Relaxed structures from a DFT study of interstitial H in amorphous In-Ga-Zn oxide (In:Ga:Zn = 5:1:3)

They can include metastable forms and reference structures, such as a clean host or a free molecule. Learned potentials proposed many of the starting structures, and made any amorphous part.

A periodic cell (Ga8In40O96Zn24), relaxed in r2SCAN:
168
Lattice="12.8931 0 0 0 12.8931 0 0 0 12.8931" pbc="T T T"
O 7.627 3.098 0.141
O 4.142 10.04 0.163
O 7.258 10.752 0.219
Zn 9.238 1.934 0.378
O 5.812 7.894 0.372
O 12.008 8.369 0.49
In 1.437 4.743 0.7
In 6.233 1.623 0.883
O 4.277 2.63 0.945
O 8.987 8.475 0.938
O 12.395 2.944 1.035
O 3.283 5.842 0.983
In 3.797 7.887 1.189
O 8.248 0.629 1.419
Zn 0.563 7.688 1.442
O 9.579 5.609 1.553
Zn 1.006 11.771 1.599
O 6.156 5.375 1.679
O 12.684 5.787 1.658
Zn 7.112 8.868 1.669
In 10.84 9.77 1.715
Zn 4.501 11.208 1.697
O 5.48 12.846 1.849
In 7.948 4.235 1.922
Zn 2.841 1.83 2.028
O 1.246 0.76 2.055
O 9.649 2.887 2.087
In 7.497 11.679 2.147
In 4.34 4.393 2.192
In 11.179 4.35 2.311
Ga 9.361 7.235 2.293
Ga 12.567 1.669 2.397
O 2.27 3.7 2.362
O 2.024 8.086 2.524
O 5.981 10.196 2.596
O 12.592 10.7 2.575
O 2.72 11.188 2.56
O 11.259 0.454 2.781
O 9.289 10.675 2.831
O 6.443 2.736 2.907
O 4.658 7.844 3.123
O 7.831 7.766 3.21
O 10.713 8.063 3.237
In 9.251 1.142 3.357
In 6.206 6.508 3.603
Zn 5.671 0.873 3.746
O 12.428 2.998 3.718
In 1.465 9.809 3.724
O 3.75 1.438 3.752
Zn 1.199 4.082 3.872
O 7.753 5.066 3.918
O 7.381 0 3.971
O 4.458 5.294 4.167
O 10.747 5.32 4.212
In 2.903 7.016 4.248
In 11.656 11.902 4.335
In 2.884 12.459 4.251
Zn 9.339 9.326 4.364
In 12.165 6.831 4.48
In 5.181 9.583 4.459
O 1.152 5.838 4.577
O 0.315 8.558 4.814
In 7.09 3.275 4.909
O 1.022 11.589 4.882
O 9.078 2.563 4.959
O 3.125 9.087 4.96
O 4.592 11.526 5.049
Zn 8.911 6.025 5.096
O 9.774 12.829 5.076
O 7.352 9.949 5.178
O 10.793 10.259 5.322
Zn 10.395 3.895 5.502
O 1.696 3.251 5.603
O 5.938 7.637 5.647
Zn 0.025 2.338 5.661
In 3.627 2.352 5.719
In 7.989 11.852 5.701
O 5.745 1.873 5.798
O 12.225 0.563 5.885
O 8.926 7.773 5.955
O 2.864 0.467 6.204
O 6.701 4.663 6.417
O 3.09 6.674 6.394
Ga 7.331 8.607 6.447
In 5.012 5.872 6.512
In 12.176 9.241 6.48
Zn 1.988 5.003 6.6
O 11.809 7.049 6.596
In 10.244 1.121 6.74
O 9.465 5.082 6.784
Zn 2.874 8.615 6.847
O 11.483 2.989 6.852
In 0.968 12.526 6.881
O 3.854 3.999 6.976
In 4.246 11.835 7.15
O 6.449 12.113 7.185
O 12.508 11.048 7.634
O 9.103 11.836 7.568
O 8.53 2.027 7.701
In 9.933 7.03 7.712
O 1.124 8.664 7.703
O 4.305 9.704 7.672
In 6.462 1.305 7.784
In 7.953 4.314 8.047
Zn 11.882 4.24 8.218
O 0.852 5.118 8.217
O 7.394 9.213 8.172
O 2.322 11.608 8.218
O 1.086 1.243 8.342
O 10.918 8.83 8.379
In 12.89 7.053 8.494
O 4.582 0.609 8.559
O 5.188 5.741 8.629
In 10.64 10.91 8.603
Ga 4.61 3.984 8.667
O 10.929 0.745 8.893
In 7.478 11.26 8.924
O 6.24 3.168 8.968
O 8.341 6.333 8.998
Zn 2.835 1.169 9.115
O 11.178 5.817 9.073
In 1.04 10.218 9.144
Ga 12.559 1.445 9.387
Ga 4.414 9.684 9.47
Zn 7.214 7.834 9.568
O 7.255 0.39 9.669
In 9.061 1.421 9.749
O 3.25 3.242 9.667
O 12.515 3.229 9.918
O 8.726 3.561 10.01
In 1.508 4.439 10.175
O 2.62 6.287 10.236
O 5.601 11.004 10.205
Zn 4.529 6.381 10.315
O 0.33 8.227 10.294
O 5.257 8.216 10.292
O 12.16 10.783 10.323
O 9.381 11.491 10.304
Zn 5.314 0.223 10.445
O 2.775 9.852 10.378
In 9.671 5.436 10.601
O 3.241 0.757 11.055
In 6.888 3.669 11.128
O 7.845 8.953 11.076
O 12.763 0.788 11.209
Ga 1.537 7.255 11.312
In 11.57 9.02 11.411
In 11.11 12.305 11.421
O 5.097 4.761 11.489
O 10.414 7.282 11.464
O 5.741 1.792 11.625
Zn 1.633 0.123 11.686
O 10.169 1.361 11.682
In 3.823 2.781 11.744
O 7.772 5.792 11.735
In 11.914 2.817 11.928
O 0.533 5.809 11.888
In 5.96 9.585 11.923
Zn 8.756 10.511 11.949
O 1.789 3.371 12.027
O 10.784 4.512 12.119
Zn 8.591 7.522 12.214
Ga 2.528 10.058 12.186
O 10.617 10.678 12.646
O 1.356 11.383 12.614
Zn 6.073 6.028 12.732
Zn 11.596 6.217 12.748
O 2.08 8.308 12.708

A periodic cell (Ga8HIn40O96Zn24, charge -1), relaxed in r2SCAN:
169
Lattice="12.8931 0 0 0 12.8931 0 0 0 12.8931" pbc="T T T"
O 7.61 3.116 0.15
O 4.144 10.043 0.178
O 7.287 10.731 0.263
Zn 9.229 1.956 0.364
O 5.827 7.916 0.408
O 12.035 8.404 0.505
In 1.492 4.751 0.669
In 6.224 1.623 0.848
O 4.271 2.612 0.878
O 12.374 2.989 0.981
O 3.322 5.836 1.011
O 9.039 8.471 1.013
In 3.804 7.893 1.188
O 8.234 0.648 1.39
Zn 0.594 7.687 1.428
O 1.226 0.767 1.454
O 9.589 5.63 1.588
O 12.739 5.798 1.595
Zn 0.979 11.683 1.583
O 6.167 5.38 1.653
Zn 7.146 8.905 1.685
In 10.829 9.755 1.737
Zn 4.492 11.21 1.707
O 5.449 12.861 1.819
In 7.971 4.265 1.905
Zn 2.833 1.781 1.961
O 9.654 2.894 2.07
Ga 12.606 1.621 2.219
In 4.388 4.328 2.193
In 7.497 11.7 2.16
O 2.303 3.664 2.331
In 11.223 4.346 2.254
Ga 9.359 7.221 2.402
O 2.036 8.109 2.525
O 5.977 10.215 2.619
O 12.59 10.68 2.616
O 2.701 11.211 2.57
O 11.312 0.427 2.695
O 9.3 10.698 2.841
O 6.314 2.789 2.873
O 4.647 7.864 3.129
O 7.796 7.788 3.23
In 9.278 1.153 3.328
O 10.709 8.073 3.312
In 6.184 6.512 3.531
O 12.577 2.846 3.618
Zn 5.62 0.92 3.694
O 3.638 1.377 3.708
In 1.454 9.803 3.743
Zn 1.218 4.069 3.838
O 7.35 0.047 3.902
O 7.738 5.066 3.901
O 10.968 5.198 4.144
O 4.481 5.308 4.16
In 2.907 7.024 4.24
In 11.65 11.92 4.335
In 2.945 12.379 4.318
Zn 9.335 9.398 4.415
In 12.167 6.814 4.513
In 5.212 9.567 4.48
O 1.188 5.82 4.559
O 0.355 8.522 4.848
O 9.051 2.609 4.918
In 7.044 3.255 4.879
O 1.037 11.597 4.9
O 3.132 9.111 4.967
O 9.796 12.846 5.008
O 4.658 11.505 5.101
O 7.427 10.017 5.212
O 10.837 10.268 5.344
Zn 10.341 3.976 5.468
Zn 8.394 5.971 5.455
Zn 12.861 2.335 5.568
O 1.665 3.248 5.605
O 5.615 1.952 5.722
In 3.549 2.346 5.719
O 5.941 7.705 5.676
In 7.903 11.99 5.732
O 12.206 0.551 5.904
O 8.854 7.758 6.032
O 2.889 0.424 6.238
H 7.711 0.914 6.284
O 6.832 4.801 6.364
O 3.1 6.684 6.383
In 5.023 5.891 6.505
Ga 7.323 8.699 6.505
In 12.207 9.246 6.499
Zn 1.986 5.011 6.573
O 11.828 7.058 6.621
In 10.206 1.145 6.717
O 11.478 3.015 6.777
O 9.504 5.106 6.831
Zn 2.87 8.6 6.847
O 3.868 4.032 6.939
In 0.969 12.563 6.896
In 4.272 11.807 7.213
O 6.384 11.925 7.322
O 12.581 11.05 7.646
O 9.142 11.88 7.563
In 6.535 1.24 7.711
In 9.96 7.069 7.735
O 1.142 8.679 7.732
O 4.256 9.685 7.713
O 8.763 2.219 7.842
In 8.003 4.295 8.1
Zn 11.875 4.243 8.17
O 0.856 5.125 8.191
O 7.405 9.21 8.248
O 1.115 1.246 8.364
O 10.935 8.879 8.371
O 2.35 11.707 8.351
In 0.02 7.055 8.516
O 4.616 0.625 8.597
Ga 4.63 3.941 8.625
O 5.245 5.705 8.608
In 10.689 10.98 8.59
O 6.278 3.133 8.867
O 10.986 0.658 8.974
O 8.37 6.339 9.019
In 7.55 11.245 8.977
O 11.2 5.824 9.084
Zn 2.771 0.727 9.235
In 1.066 10.232 9.183
Ga 12.601 1.424 9.423
Ga 4.453 9.664 9.5
O 7.332 0.416 9.627
Zn 7.248 7.817 9.63
O 3.291 3.307 9.686
In 9.122 1.478 9.781
O 12.509 3.235 9.872
O 8.707 3.611 10.118
In 1.533 4.439 10.133
O 2.634 6.32 10.174
Zn 4.545 6.356 10.273
O 5.289 8.193 10.316
O 0.341 8.256 10.306
O 12.17 10.81 10.321
O 5.623 10.996 10.258
O 9.388 11.449 10.324
Zn 5.422 0.237 10.404
O 2.802 9.804 10.387
In 9.678 5.481 10.621
In 6.872 3.687 11.137
O 7.867 8.946 11.134
O 3.153 0.723 11.169
O 12.764 0.844 11.275
Ga 1.578 7.276 11.284
In 11.596 9.068 11.432
In 11.129 12.335 11.413
O 5.122 4.794 11.487
O 10.449 7.325 11.473
O 5.761 1.793 11.585
O 10.169 1.386 11.692
In 3.802 2.731 11.684
O 0.578 5.819 11.84
O 7.797 5.85 11.772
In 11.917 2.865 11.879
O 1.768 3.365 12.002
In 5.975 9.588 11.95
Zn 8.785 10.508 11.981
Zn 1.578 0.343 12.141
O 10.799 4.559 12.128
Ga 2.537 10.075 12.183
Zn 8.644 7.537 12.289
O 1.325 11.342 12.6
Zn 6.079 6.065 12.719
Zn 11.66 6.25 12.716
O 2.103 8.302 12.706
O 10.644 10.712 12.669

A periodic cell (Ga8HIn40O96Zn24, charge -1), relaxed in HSE06:
169
Lattice="12.8931 0 0 0 12.8931 0 0 0 12.8931" pbc="T T T"
O 7.603 3.109 0.167
O 4.152 10.05 0.176
O 7.285 10.711 0.289
Zn 9.214 1.936 0.381
O 5.819 7.921 0.414
O 12.059 8.457 0.529
In 1.515 4.77 0.643
In 6.217 1.632 0.869
O 4.274 2.619 0.877
O 12.307 2.951 0.953
O 3.318 5.859 1.001
O 9.063 8.47 1.021
In 3.8 7.906 1.185
O 8.226 0.643 1.418
Zn 0.595 7.665 1.425
O 1.214 0.773 1.453
O 12.734 5.774 1.536
O 6.169 5.358 1.643
O 9.577 5.614 1.619
Zn 0.993 11.68 1.597
Zn 7.156 8.921 1.685
Zn 4.497 11.21 1.718
In 10.836 9.768 1.75
O 5.459 12.867 1.829
In 7.969 4.247 1.93
Zn 2.825 1.795 1.974
O 9.648 2.889 2.079
Ga 12.586 1.614 2.205
In 11.218 4.338 2.243
In 4.371 4.351 2.158
In 7.493 11.704 2.18
O 2.303 3.683 2.306
Ga 9.358 7.221 2.405
O 2.033 8.124 2.518
O 5.978 10.224 2.645
O 12.586 10.7 2.636
O 2.703 11.21 2.593
O 11.299 0.437 2.737
O 9.294 10.696 2.831
O 6.333 2.777 2.876
O 4.643 7.87 3.12
O 7.778 7.769 3.207
O 10.698 8.068 3.325
In 9.266 1.159 3.354
In 6.167 6.508 3.49
O 12.603 2.845 3.589
Zn 5.629 0.931 3.704
O 3.617 1.355 3.715
Zn 1.226 4.087 3.824
In 1.447 9.799 3.752
O 7.363 0.036 3.926
O 7.704 5.072 3.906
O 11.017 5.178 4.13
O 4.47 5.32 4.117
In 2.909 7.024 4.224
In 2.945 12.366 4.339
Zn 9.343 9.423 4.417
In 11.655 11.94 4.356
O 1.186 5.85 4.507
In 12.164 6.816 4.521
In 5.202 9.552 4.482
O 0.325 8.536 4.841
O 9.02 2.634 4.897
In 7.027 3.264 4.88
O 1.049 11.588 4.916
O 3.121 9.086 4.961
O 4.629 11.465 5.125
O 9.803 12.885 5.055
O 7.449 10.034 5.224
O 10.849 10.29 5.342
Zn 12.865 2.349 5.535
Zn 10.321 3.99 5.458
Zn 8.333 5.986 5.47
O 1.677 3.265 5.591
O 5.597 1.955 5.695
In 3.538 2.333 5.715
O 5.936 7.722 5.682
In 7.921 12.003 5.756
O 12.234 0.559 5.908
O 8.836 7.757 6.047
O 2.89 0.42 6.25
H 7.706 0.947 6.323
O 6.81 4.797 6.367
O 3.107 6.668 6.363
In 5.024 5.899 6.502
Ga 7.321 8.718 6.507
In 12.199 9.247 6.494
Zn 2.008 4.997 6.596
O 11.827 7.053 6.614
In 10.253 1.171 6.74
O 11.492 3.037 6.752
O 9.471 5.11 6.814
Zn 2.864 8.586 6.846
O 3.875 4.018 6.929
In 0.969 12.549 6.903
In 4.27 11.787 7.219
O 6.378 11.923 7.318
O 9.136 11.833 7.579
In 6.512 1.227 7.704
In 9.958 7.049 7.711
O 1.127 8.669 7.731
O 4.237 9.681 7.735
O 12.57 11.042 7.653
O 8.823 2.246 7.845
In 8 4.283 8.091
Zn 11.906 4.233 8.179
O 0.865 5.144 8.213
O 10.931 8.861 8.333
O 7.389 9.22 8.25
O 2.34 11.684 8.342
O 1.112 1.209 8.382
In 12.887 7.061 8.515
O 4.617 0.594 8.608
Ga 4.642 3.935 8.61
O 5.244 5.697 8.59
In 10.679 10.939 8.593
O 6.28 3.112 8.824
O 10.981 0.68 8.967
O 8.375 6.34 9.01
In 7.548 11.247 8.965
O 11.189 5.819 9.065
Zn 2.767 0.673 9.248
In 1.058 10.217 9.175
Ga 12.604 1.414 9.434
Ga 4.455 9.662 9.516
O 7.347 0.418 9.607
Zn 7.265 7.834 9.632
O 3.314 3.334 9.699
In 9.117 1.495 9.766
O 12.533 3.223 9.883
O 8.673 3.619 10.116
In 1.557 4.451 10.143
O 2.653 6.325 10.175
Zn 4.561 6.35 10.26
O 5.292 8.198 10.328
O 0.341 8.254 10.301
O 12.162 10.792 10.32
O 5.636 10.987 10.27
O 9.387 11.43 10.321
Zn 5.455 0.236 10.401
O 2.796 9.818 10.388
In 9.664 5.497 10.6
O 3.117 0.734 11.181
In 6.877 3.684 11.164
O 7.87 8.942 11.153
O 12.727 0.829 11.278
Ga 1.598 7.291 11.264
In 11.103 12.323 11.389
O 5.16 4.808 11.483
O 10.489 7.33 11.471
In 11.629 9.078 11.471
O 5.761 1.791 11.594
O 10.137 1.376 11.68
In 3.804 2.71 11.679
O 0.606 5.828 11.814
O 7.829 5.866 11.774
In 11.865 2.847 11.858
O 1.805 3.392 12.002
In 5.983 9.582 11.958
Zn 8.785 10.503 11.998
O 10.79 4.557 12.073
Zn 1.547 0.344 12.161
Ga 2.546 10.081 12.184
Zn 8.688 7.546 12.292
O 1.339 11.339 12.616
Zn 6.117 6.078 12.721
Zn 11.687 6.214 12.662
O 2.12 8.305 12.691
O 10.646 10.725 12.671

A periodic cell (Ga8HIn40O96Zn24, charge +1), relaxed in r2SCAN:
169
Lattice="12.8931 0 0 0 12.8931 0 0 0 12.8931" pbc="T T T"
O 7.65 3.114 0.157
O 4.144 10.047 0.172
O 7.261 10.794 0.211
Zn 9.265 1.952 0.401
O 5.841 7.915 0.385
O 12.014 8.366 0.481
In 1.444 4.766 0.712
In 6.257 1.634 0.884
O 4.294 2.646 0.965
O 12.421 2.947 1.05
O 3.289 5.876 0.994
O 8.99 8.474 0.95
In 3.814 7.915 1.182
O 8.271 0.641 1.432
Zn 0.574 7.708 1.449
O 9.572 5.606 1.555
Zn 1.004 11.8 1.614
O 6.173 5.391 1.694
O 12.693 5.804 1.669
Zn 7.133 8.886 1.68
In 10.826 9.771 1.699
Zn 4.53 11.229 1.688
In 7.958 4.233 1.948
O 5.504 12.865 1.862
Zn 2.847 1.869 2.049
O 9.663 2.891 2.122
In 7.503 11.698 2.148
O 1.268 0.771 2.162
In 4.35 4.419 2.184
In 11.184 4.361 2.288
Ga 9.364 7.227 2.297
Ga 12.585 1.703 2.439
O 2.28 3.74 2.384
O 2.029 8.107 2.546
O 2.747 11.231 2.546
O 5.995 10.208 2.604
O 12.601 10.694 2.574
O 11.271 0.483 2.803
O 9.281 10.677 2.821
O 6.491 2.736 2.927
O 4.671 7.867 3.123
O 7.861 7.792 3.244
O 10.731 8.048 3.23
In 9.258 1.143 3.382
In 6.224 6.527 3.603
Zn 5.705 0.911 3.74
O 12.449 3.051 3.739
In 1.577 9.844 3.709
O 3.786 1.474 3.759
Zn 1.207 4.162 3.887
O 7.752 5.076 3.94
O 7.402 0.007 3.99
O 4.471 5.305 4.167
O 10.7 5.313 4.199
In 2.96 6.979 4.239
In 2.872 12.52 4.236
H 12.142 9.221 4.269
Zn 9.255 9.332 4.334
In 11.687 11.947 4.342
O 1.124 5.948 4.55
In 12.11 6.778 4.503
In 5.177 9.586 4.461
O 0.031 8.746 4.637
In 7.112 3.285 4.936
O 1.034 11.576 4.881
O 9.107 2.555 5.008
O 3.075 9.03 4.982
O 4.517 11.483 5.057
O 9.795 12.814 5.137
Zn 8.858 6.01 5.177
O 7.357 9.95 5.192
O 10.849 10.207 5.198
Zn 10.423 3.916 5.5
O 1.741 3.321 5.6
O 5.928 7.642 5.633
Zn 0.083 2.382 5.668
In 3.657 2.371 5.724
In 7.988 11.861 5.726
O 5.77 1.889 5.811
O 12.265 0.61 5.853
O 8.921 7.769 6.001
O 2.851 0.499 6.191
O 6.764 4.693 6.447
O 3.109 6.653 6.408
In 5.055 5.881 6.546
Ga 7.318 8.6 6.458
O 11.809 7.12 6.598
In 12.052 9.288 6.619
In 10.271 1.214 6.717
Zn 2.068 4.977 6.688
O 11.529 3.027 6.845
O 9.513 5.078 6.825
Zn 2.88 8.586 6.882
In 0.965 12.548 6.882
O 3.907 4 7
In 4.206 11.832 7.152
O 6.399 12.111 7.154
O 1.071 8.688 7.647
O 9.017 11.679 7.622
O 8.54 1.981 7.745
O 4.278 9.688 7.694
O 12.464 11.104 7.661
In 6.457 1.295 7.799
In 9.926 7.046 7.767
In 8.009 4.263 8.081
Zn 11.881 4.248 8.248
O 0.87 5.113 8.236
O 7.28 9.156 8.187
O 2.297 11.586 8.188
O 1.101 1.265 8.343
O 10.844 8.904 8.43
O 4.562 0.617 8.546
In 0.037 7.036 8.496
Ga 4.647 3.999 8.699
O 5.207 5.76 8.658
In 10.634 11.033 8.717
O 10.954 0.747 8.832
In 7.354 11.201 8.882
O 6.264 3.164 8.985
O 8.355 6.312 9.03
Zn 2.848 1.248 9.116
O 11.204 5.844 9.087
In 1.032 10.223 9.146
Ga 12.566 1.452 9.384
Ga 4.395 9.652 9.491
Zn 7.205 7.798 9.602
O 7.207 0.336 9.66
O 3.267 3.272 9.684
In 9.072 1.275 9.798
O 12.525 3.236 9.928
O 8.764 3.512 10.042
In 1.516 4.455 10.206
O 2.627 6.311 10.231
O 5.561 10.991 10.209
O 0.344 8.236 10.272
O 5.256 8.209 10.34
Zn 4.537 6.372 10.356
O 2.756 9.856 10.391
O 12.185 10.798 10.361
O 9.461 11.767 10.401
Zn 5.292 0.234 10.45
In 9.679 5.423 10.63
O 7.88 9.045 11.033
O 3.279 0.785 11.051
In 6.92 3.66 11.136
O 12.81 0.805 11.205
Ga 1.55 7.28 11.315
In 11.574 9.02 11.398
O 5.126 4.762 11.51
O 10.419 7.295 11.45
O 5.763 1.804 11.639
In 11.212 12.33 11.553
Zn 1.68 0.136 11.671
O 10.233 1.39 11.73
O 7.788 5.844 11.731
In 3.851 2.807 11.763
In 11.929 2.837 11.939
O 0.551 5.829 11.891
In 5.978 9.602 11.93
Zn 8.744 10.648 11.913
O 1.814 3.387 12.049
O 10.814 4.539 12.15
Zn 8.609 7.595 12.182
Ga 2.524 10.08 12.201
O 1.363 11.42 12.629
Zn 6.116 6.044 12.746
O 2.073 8.33 12.722
O 10.611 10.668 12.652
Zn 11.613 6.253 12.752

A periodic cell (Ga8HIn40O96Zn24, charge +1), relaxed in HSE06:
169
Lattice="12.8931 0 0 0 12.8931 0 0 0 12.8931" pbc="T T T"
O 7.64 3.114 0.171
O 4.152 10.047 0.172
O 7.264 10.754 0.241
Zn 9.244 1.936 0.414
O 5.831 7.912 0.393
O 12.033 8.408 0.506
In 1.442 4.768 0.695
In 6.254 1.645 0.9
O 4.309 2.663 0.979
O 12.36 2.944 1.011
O 3.263 5.902 0.992
O 9.013 8.469 0.953
In 3.812 7.928 1.183
O 8.267 0.631 1.452
Zn 0.58 7.684 1.451
O 9.561 5.592 1.583
O 12.677 5.787 1.618
Zn 1.015 11.804 1.625
O 6.168 5.366 1.695
Zn 7.143 8.899 1.678
In 10.837 9.786 1.71
Zn 4.534 11.23 1.695
O 5.516 12.871 1.86
In 7.955 4.218 1.971
O 1.243 0.802 2.053
Zn 2.848 1.873 2.068
O 9.659 2.888 2.129
In 4.318 4.456 2.153
In 7.501 11.699 2.162
In 11.176 4.358 2.294
Ga 9.367 7.227 2.295
Ga 12.569 1.706 2.396
O 2.273 3.748 2.363
O 2.033 8.137 2.535
O 5.994 10.217 2.627
O 12.599 10.714 2.593
O 2.755 11.248 2.578
O 11.267 0.498 2.836
O 9.274 10.663 2.808
O 6.535 2.707 2.948
O 4.668 7.872 3.121
O 7.846 7.767 3.222
O 10.723 8.043 3.242
In 9.251 1.145 3.395
In 6.208 6.522 3.581
Zn 5.722 0.922 3.737
O 12.466 3.05 3.702
In 1.571 9.852 3.712
O 3.773 1.443 3.774
Zn 1.215 4.171 3.881
O 7.723 5.074 3.948
O 7.413 12.886 4.001
O 4.452 5.324 4.13
O 10.712 5.311 4.2
In 2.95 6.991 4.227
H 12.14 9.241 4.283
Zn 9.274 9.348 4.337
In 2.909 12.486 4.285
In 11.696 11.968 4.359
O 1.11 5.978 4.471
In 12.102 6.789 4.507
In 5.18 9.571 4.464
O 0.027 8.753 4.631
In 7.11 3.284 4.949
O 1.05 11.586 4.886
O 9.093 2.558 5.001
O 3.066 9.025 4.976
Zn 8.852 6.029 5.147
O 4.523 11.443 5.106
O 7.376 9.959 5.198
O 10.882 10.22 5.191
O 9.795 12.83 5.161
Zn 10.394 3.923 5.509
Zn 0.062 2.391 5.631
O 1.738 3.326 5.595
O 5.93 7.65 5.635
In 3.648 2.357 5.725
In 7.991 11.866 5.74
O 5.76 1.895 5.817
O 12.277 0.608 5.871
O 8.916 7.774 5.998
O 2.863 0.494 6.215
O 3.106 6.641 6.385
O 6.728 4.677 6.452
In 5.047 5.888 6.535
Ga 7.322 8.612 6.457
O 11.816 7.116 6.587
In 12.065 9.285 6.612
In 10.28 1.221 6.728
Zn 2.086 4.958 6.72
O 11.523 3.036 6.834
O 9.468 5.086 6.808
Zn 2.877 8.585 6.879
In 0.967 12.539 6.891
O 3.904 3.985 6.992
In 4.211 11.819 7.181
O 6.41 12.126 7.165
O 9.024 11.657 7.621
O 8.533 1.988 7.73
In 9.926 7.03 7.735
O 1.061 8.675 7.654
O 4.276 9.681 7.715
O 12.454 11.093 7.671
In 6.451 1.298 7.8
In 7.981 4.282 8.075
O 7.286 9.179 8.181
O 2.288 11.542 8.153
Zn 11.915 4.232 8.26
O 0.877 5.13 8.261
O 1.105 1.214 8.382
O 10.847 8.875 8.388
In 0.011 7.041 8.502
O 4.569 0.598 8.567
O 5.195 5.754 8.637
Ga 4.651 3.994 8.686
In 10.619 10.97 8.709
O 10.935 0.79 8.843
In 7.369 11.221 8.884
O 6.261 3.161 8.979
O 8.358 6.324 9.014
Zn 2.861 1.259 9.145
O 11.191 5.837 9.058
In 1.029 10.212 9.141
Ga 12.566 1.439 9.4
Ga 4.404 9.655 9.506
Zn 7.219 7.827 9.595
O 7.231 0.349 9.657
O 3.278 3.279 9.685
In 9.061 1.326 9.771
O 12.55 3.223 9.942
O 8.738 3.533 10.026
In 1.536 4.459 10.222
O 2.64 6.304 10.241
O 5.585 10.985 10.22
Zn 4.548 6.369 10.34
O 0.345 8.228 10.273
O 5.259 8.213 10.347
O 2.757 9.872 10.386
O 12.18 10.774 10.358
O 9.453 11.688 10.381
Zn 5.307 0.24 10.46
In 9.666 5.45 10.601
O 3.261 0.806 11.079
In 6.925 3.662 11.15
O 7.876 9.022 11.058
O 12.77 0.792 11.216
Ga 1.564 7.282 11.306
O 10.454 7.305 11.447
In 11.611 9.028 11.441
O 5.15 4.763 11.507
In 11.172 12.318 11.508
Zn 1.657 0.163 11.714
O 10.188 1.378 11.71
O 5.768 1.808 11.652
O 7.805 5.847 11.723
In 3.869 2.811 11.771
In 11.858 2.826 11.916
O 0.566 5.829 11.874
In 5.984 9.588 11.939
Zn 8.754 10.608 11.939
O 1.862 3.416 12.052
O 10.791 4.544 12.09
Zn 8.642 7.587 12.189
Ga 2.537 10.083 12.197
O 1.392 11.421 12.642
Zn 11.628 6.224 12.714
O 2.09 8.333 12.705
O 10.624 10.684 12.661
Zn 6.145 6.045 12.755
